Relaxed structures from a DFT study of the Co vacancy at the basal ⟨a⟩ edge dislocation in Co (P63/mmc)

They can include metastable forms and reference structures, such as a clean host or a free molecule. Learned potentials proposed many of the starting structures, and made any amorphous part.

The defect in the perfect supercell (Co255, net moment 422.2 μB), relaxed in RPBE with the first 22 atoms held:
255
Lattice="20.1267 0 0 10.0633 16.312 0 0 0 8.7151" pbc="T T T"
Co 8.805 6.117 0.726
Co 11.321 6.117 0.726
Co 18.869 10.195 0.726
Co 21.385 10.195 0.726
Co 10.063 0 1.453
Co 10.063 4.078 1.453
Co 20.127 12.234 1.453
Co 10.063 2.039 2.905
Co 10.063 6.117 2.905
Co 20.127 10.195 2.905
Co 20.126 14.273 2.905
Co 8.805 6.117 5.084
Co 11.321 6.117 5.084
Co 18.869 10.195 5.084
Co 21.385 10.195 5.084
Co 10.063 0 5.81
Co 10.063 4.078 5.81
Co 20.127 12.234 5.81
Co 10.063 2.039 7.263
Co 10.063 6.117 7.263
Co 20.127 10.195 7.263
Co 20.126 14.273 7.263
Co 3.77 2.038 0.726
Co 6.285 2.038 0.728
Co 8.805 2.039 0.727
Co 11.323 2.039 0.727
Co 13.842 2.038 0.728
Co 16.358 2.037 0.726
Co 18.891 2.013 0.737
Co 21.364 2.014 0.737
Co 3.772 6.113 0.728
Co 6.289 6.117 0.726
Co 13.838 6.117 0.726
Co 16.356 6.113 0.728
Co 18.868 6.118 0.726
Co 21.386 6.118 0.725
Co 6.293 10.199 0.728
Co 8.805 10.194 0.726
Co 11.322 10.194 0.726
Co 13.835 10.199 0.728
Co 16.353 10.195 0.726
Co 23.902 10.195 0.726
Co 8.828 14.301 0.737
Co 11.3 14.3 0.737
Co 13.833 14.275 0.726
Co 16.349 14.274 0.728
Co 18.869 14.273 0.727
Co 21.386 14.273 0.727
Co 23.906 14.274 0.728
Co 26.422 14.275 0.726
Co 2.482 -0.001 1.445
Co 17.642 0 1.443
Co 2.507 4.063 1.448
Co 17.616 4.063 1.448
Co 5.03 8.156 1.45
Co 15.093 8.156 1.45
Co 12.572 12.248 1.448
Co 27.68 12.249 1.448
Co 5.015 0 1.452
Co 7.542 0 1.451
Co 12.583 0 1.451
Co 15.109 0 1.452
Co 5.028 4.076 1.451
Co 7.545 4.077 1.451
Co 12.58 4.077 1.451
Co 15.096 4.076 1.451
Co 20.125 4.102 1.451
Co 7.545 8.156 1.452
Co 10.062 8.156 1.451
Co 12.578 8.156 1.452
Co 17.609 8.156 1.452
Co 20.125 8.155 1.451
Co 22.641 8.156 1.452
Co 10.062 12.209 1.452
Co 15.091 12.236 1.451
Co 17.608 12.234 1.451
Co 22.643 12.234 1.451
Co 25.16 12.236 1.451
Co 2.511 2.036 2.903
Co 5.028 2.04 2.907
Co 7.546 2.039 2.906
Co 12.581 2.039 2.906
Co 15.1 2.039 2.906
Co 17.617 2.035 2.904
Co 20.127 2.012 2.879
Co 5.032 6.117 2.905
Co 7.548 6.117 2.905
Co 12.579 6.117 2.905
Co 15.095 6.117 2.905
Co 17.613 6.113 2.904
Co 20.127 6.118 2.905
Co 22.641 6.113 2.904
Co 7.549 10.199 2.904
Co 10.064 10.194 2.906
Co 12.578 10.199 2.904
Co 15.095 10.195 2.905
Co 17.611 10.195 2.905
Co 22.643 10.195 2.905
Co 25.159 10.195 2.905
Co 10.064 14.301 2.879
Co 12.575 14.277 2.904
Co 15.091 14.273 2.906
Co 17.609 14.273 2.906
Co 22.645 14.273 2.905
Co 25.164 14.273 2.906
Co 27.68 14.277 2.903
Co 1.237 -0.001 3.616
Co 3.768 0 3.632
Co 6.282 0 3.628
Co 8.803 0 3.631
Co 11.321 0 3.63
Co 13.842 0 3.628
Co 16.357 0 3.631
Co 18.888 -0.001 3.615
Co 3.769 4.08 3.63
Co 6.287 4.078 3.63
Co 8.803 4.077 3.631
Co 11.321 4.077 3.63
Co 13.837 4.078 3.63
Co 16.355 4.08 3.63
Co 18.874 4.063 3.627
Co 21.376 4.063 3.627
Co 6.288 8.158 3.63
Co 8.803 8.156 3.63
Co 11.32 8.156 3.63
Co 13.835 8.158 3.63
Co 16.352 8.154 3.63
Co 18.866 8.156 3.63
Co 21.384 8.155 3.63
Co 23.898 8.154 3.629
Co 8.811 12.248 3.627
Co 11.313 12.248 3.627
Co 13.833 12.232 3.63
Co 16.35 12.234 3.63
Co 18.867 12.234 3.631
Co 21.384 12.234 3.63
Co 23.901 12.234 3.63
Co 26.418 12.232 3.63
Co 3.77 2.039 5.083
Co 6.287 2.038 5.084
Co 8.805 2.039 5.085
Co 11.323 2.039 5.085
Co 13.84 2.038 5.084
Co 16.357 2.038 5.083
Co 18.873 2.038 5.082
Co 21.381 2.038 5.082
Co 3.774 6.116 5.084
Co 6.29 6.118 5.084
Co 13.837 6.118 5.084
Co 16.354 6.116 5.085
Co 18.869 6.113 5.081
Co 21.385 6.112 5.081
Co 6.291 10.196 5.085
Co 8.806 10.2 5.081
Co 11.322 10.2 5.081
Co 13.837 10.196 5.085
Co 16.353 10.194 5.084
Co 23.901 10.194 5.084
Co 8.811 14.274 5.082
Co 11.318 14.274 5.082
Co 13.834 14.273 5.083
Co 16.351 14.274 5.084
Co 18.869 14.274 5.085
Co 21.386 14.274 5.085
Co 23.904 14.274 5.084
Co 26.421 14.273 5.083
Co -0.001 0 5.808
Co 2.503 0 5.808
Co 5.023 0 5.809
Co 7.543 0 5.809
Co 12.582 0 5.809
Co 15.102 0 5.809
Co 17.621 -0.001 5.808
Co 2.512 4.075 5.809
Co 5.029 4.078 5.809
Co 7.545 4.077 5.809
Co 12.579 4.077 5.809
Co 15.095 4.077 5.809
Co 17.611 4.074 5.809
Co 20.125 4.079 5.813
Co 5.03 8.156 5.809
Co 7.546 8.158 5.809
Co 10.062 8.159 5.809
Co 12.577 8.158 5.809
Co 15.093 8.156 5.809
Co 17.61 8.154 5.809
Co 20.125 8.152 5.809
Co 22.64 8.154 5.809
Co 7.548 12.237 5.809
Co 10.062 12.233 5.813
Co 12.576 12.237 5.809
Co 15.093 12.234 5.809
Co 17.609 12.234 5.809
Co 22.643 12.234 5.809
Co 25.158 12.234 5.809
Co 2.513 2.037 7.261
Co 5.03 2.038 7.262
Co 7.546 2.038 7.264
Co 12.581 2.038 7.264
Co 15.098 2.038 7.262
Co 17.614 2.038 7.261
Co 20.127 2.035 7.266
Co 5.031 6.118 7.263
Co 7.547 6.117 7.263
Co 12.58 6.117 7.263
Co 15.096 6.117 7.263
Co 17.614 6.112 7.263
Co 20.127 6.113 7.263
Co 22.64 6.112 7.263
Co 7.551 10.2 7.263
Co 10.064 10.199 7.263
Co 12.577 10.2 7.263
Co 15.095 10.195 7.263
Co 17.611 10.195 7.263
Co 22.643 10.195 7.263
Co 25.159 10.195 7.263
Co 10.064 14.277 7.266
Co 12.577 14.275 7.262
Co 15.093 14.274 7.262
Co 17.61 14.274 7.264
Co 22.645 14.274 7.264
Co 25.161 14.274 7.262
Co 27.678 14.275 7.262
Co 1.249 0 8.01
Co 3.766 0 7.987
Co 6.282 0 7.99
Co 8.803 0 7.988
Co 11.321 0 7.988
Co 13.842 0 7.989
Co 16.358 0 7.987
Co 18.875 -0.001 8.01
Co 3.772 4.076 7.986
Co 6.287 4.077 7.988
Co 8.803 4.077 7.988
Co 11.32 4.077 7.988
Co 13.837 4.077 7.988
Co 16.351 4.076 7.986
Co 18.868 4.063 7.995
Co 21.382 4.063 7.995
Co 6.289 8.158 7.988
Co 8.804 8.156 7.987
Co 11.319 8.156 7.987
Co 13.835 8.158 7.988
Co 16.352 8.153 7.988
Co 18.868 8.155 7.987
Co 21.383 8.155 7.987
Co 23.898 8.153 7.988
Co 8.805 12.249 7.995
Co 11.319 12.249 7.995
Co 13.836 12.235 7.986
Co 16.351 12.235 7.988
Co 18.867 12.234 7.988
Co 21.384 12.234 7.988
Co 23.9 12.235 7.987
Co 26.415 12.235 7.986
